Relaxed point defects in DySF (P4/nmm)

Each is one defect in a periodic cell, named by the atoms that it adds and removes. Nearby atoms may have rearranged, and its site needn't be the most stable one. Unless it was free, the lattice is the bulk crystal's, which may come from another functional.

Dy in place of one S atom (Dy17F16S15, charge +1), loosely relaxed in r2SCAN+rVV10:
48
Lattice="0 7.5022 -6.7636 7.5022 0 -6.7636 -7.5022 0 -6.7636" pbc="T T T"
S -0.775 6.762 -17.737
S 0.933 4.778 -15.85
Dy -0.876 2.797 -15.17
Dy 3.069 6.486 -14.985
Dy -1.204 6.493 -14.91
F 0.93 7.183 -14.16
F 0.938 2.885 -13.564
F -0.913 4.69 -13.452
F -2.67 2.888 -13.444
F -4.711 4.681 -13.447
F 2.784 4.683 -13.423
F -2.954 6.482 -13.444
F 4.817 6.5 -13.416
Dy 0.938 0.932 -12.482
Dy 0.938 4.581 -11.857
Dy -2.811 4.685 -11.909
Dy 4.684 4.686 -11.948
Dy -6.561 4.796 -11.857
S -4.733 2.829 -11.2
S -0.89 6.543 -11.203
S 2.767 6.54 -11.197
S -0.806 2.643 -11.009
S 2.653 2.614 -10.98
S -4.817 6.733 -11.008
Dy 0.949 0.938 -9.362
S -2.819 4.691 -9.169
S 4.69 4.686 -9.208
S -2.903 0.921 -9.146
S 4.781 0.951 -9.146
S 0.945 4.586 -9.088
Dy -4.721 2.828 -8.395
Dy -0.902 6.542 -8.395
Dy 2.753 6.575 -8.41
Dy -1.196 2.894 -8.219
Dy 3.083 2.886 -8.143
F 0.942 2.209 -7.373
F -4.615 0.935 -6.802
F 6.492 0.931 -6.802
F 0.938 6.484 -6.803
F -1.131 0.927 -6.712
F 3.002 0.94 -6.715
F -2.942 2.872 -6.651
F -0.909 4.69 -6.651
Dy 0.939 0.941 -5.263
Dy -2.837 0.936 -5.148
Dy 4.714 0.933 -5.149
S -0.893 2.837 -4.43
S 0.936 0.938 -2.369

Dy in place of one S atom (Dy17F16S15, charge +3), loosely relaxed in r2SCAN+rVV10:
48
Lattice="0 7.5022 -6.7636 7.5022 0 -6.7636 -7.5022 0 -6.7636" pbc="T T T"
S -0.757 6.744 -17.674
S 0.931 4.681 -15.872
Dy -0.901 2.777 -15.118
Dy -4.723 6.602 -15.117
Dy -1.139 6.361 -14.861
Dy 2.999 6.376 -14.926
F 0.933 6.727 -13.796
F 0.939 2.861 -13.553
F -2.726 2.833 -13.406
F -0.96 4.6 -13.406
F 2.825 4.606 -13.4
F -4.666 4.779 -13.406
F -2.899 6.544 -13.405
F 4.77 6.556 -13.4
Dy 0.938 0.94 -12.354
Dy -2.742 0.938 -11.891
Dy 0.938 4.62 -11.893
Dy -2.812 4.689 -11.903
Dy 4.689 4.69 -11.92
Dy -6.565 4.761 -11.891
S -4.707 2.795 -11.189
S -0.92 6.583 -11.186
S 2.794 6.586 -11.193
S -0.767 2.641 -10.942
S 2.636 2.637 -10.911
S -4.861 6.735 -10.942
S -2.814 4.689 -9.154
S 4.689 4.689 -9.194
S -2.819 0.932 -9.107
Dy 0.939 0.941 -9.128
S 4.696 0.947 -9.107
S 0.946 4.699 -9.106
Dy -4.715 2.785 -8.312
Dy -0.911 6.593 -8.312
Dy -1.122 3.002 -8.161
Dy 3.016 3.019 -8.097
F -0.768 0.933 -7.041
F 2.641 0.942 -7.046
F 0.942 2.647 -7.037
F -4.641 0.939 -6.788
F 6.517 0.937 -6.788
F 0.937 6.518 -6.788
F -2.894 2.825 -6.635
F -0.949 4.774 -6.636
Dy 0.938 0.937 -5.281
Dy -2.884 0.939 -5.128
S -0.916 2.794 -4.43
S 0.938 0.938 -2.392

Dy in place of one S atom (Dy17F16S15, charge +4, atomic moments summing to 0.8 μB), loosely relaxed in r2SCAN+rVV10:
48
Lattice="0 7.5022 -6.7636 7.5022 0 -6.7636 -7.5022 0 -6.7636" pbc="T T T"
S -0.792 6.71 -17.84
S 0.938 4.811 -15.869
Dy -0.978 2.854 -15.15
Dy -4.648 6.524 -15.149
Dy -1.033 6.47 -14.779
Dy 2.909 6.47 -14.786
F 0.935 2.987 -13.622
F 0.937 6.604 -13.488
F -2.773 2.853 -13.415
F -0.975 4.65 -13.415
F 2.852 4.646 -13.406
F -4.652 4.729 -13.414
F -2.854 6.525 -13.415
F 4.733 6.525 -13.406
Dy 0.938 0.94 -12.895
Dy -2.813 4.689 -11.899
Dy 0.931 4.685 -11.909
Dy 4.689 4.689 -11.884
S -0.806 2.682 -11.054
S 2.667 2.666 -11.075
S -4.694 2.81 -11.078
S -0.933 6.569 -11.078
S 2.812 6.567 -11.099
S -4.818 6.695 -11.055
Dy 0.938 0.934 -10.063
S -2.692 0.939 -9.105
S 4.568 0.939 -9.105
S 0.938 4.57 -9.104
S -2.813 4.69 -9.119
S 4.689 4.69 -9.131
Dy -4.638 2.864 -8.325
Dy -0.987 6.515 -8.324
Dy -1.033 2.91 -8.024
Dy 2.91 2.909 -8.018
F -4.516 0.936 -6.859
F 6.393 0.942 -6.858
F 0.941 6.394 -6.857
F -0.906 0.936 -6.724
F 2.782 0.94 -6.724
F 0.94 2.772 -6.729
F -2.856 2.853 -6.641
F -0.975 4.732 -6.642
Dy 0.938 0.938 -5.159
Dy -2.816 0.932 -5.147
Dy 4.693 0.946 -5.147
Dy 0.945 4.695 -5.147
S -0.934 2.813 -4.335
S 0.938 0.939 -2.227

Dy in place of one S atom (Dy17F16S15, charge +6, atomic moments summing to 0.7 μB), loosely relaxed in r2SCAN+rVV10:
48
Lattice="0 7.5022 -6.7636 7.5022 0 -6.7636 -7.5022 0 -6.7636" pbc="T T T"
S -0.739 6.772 -17.742
S 0.935 4.793 -15.875
Dy -0.942 2.825 -15.178
Dy -4.684 6.556 -15.182
Dy 2.998 6.396 -14.768
Dy -1.118 6.394 -14.735
F 0.938 6.734 -13.716
F 0.928 2.965 -13.585
F -2.722 2.855 -13.379
F -0.966 4.614 -13.377
F 2.842 4.617 -13.384
F -4.666 4.763 -13.386
F -2.906 6.526 -13.387
F 4.779 6.523 -13.384
Dy 0.941 0.938 -12.782
Dy -2.819 4.695 -11.891
Dy 0.943 4.68 -11.91
Dy 4.691 4.688 -11.888
S 2.797 6.577 -11.167
S -4.713 2.798 -11.143
S -0.916 6.581 -11.14
S 2.61 2.614 -10.977
S -0.737 2.612 -10.884
S -4.872 6.754 -10.925
Dy 0.959 0.917 -9.77
S 4.688 4.692 -9.166
S -2.725 0.944 -9.128
S 4.596 0.942 -9.119
S 0.934 4.597 -9.121
S -2.812 4.688 -9.143
Dy -4.675 2.842 -8.344
Dy -0.959 6.546 -8.343
Dy -1.119 2.981 -7.998
Dy 2.997 2.98 -7.975
F 0.94 2.626 -6.98
F -0.875 0.933 -6.885
F 2.747 0.935 -6.884
F -4.539 0.934 -6.832
F 6.417 0.949 -6.823
F 0.946 6.417 -6.828
F -2.903 2.855 -6.621
F -0.961 4.764 -6.621
Dy -2.823 0.941 -5.153
Dy 0.935 0.939 -5.223
Dy 4.692 0.934 -5.156
Dy 0.937 4.713 -5.139
S -0.919 2.805 -4.406
S 0.938 0.939 -2.249
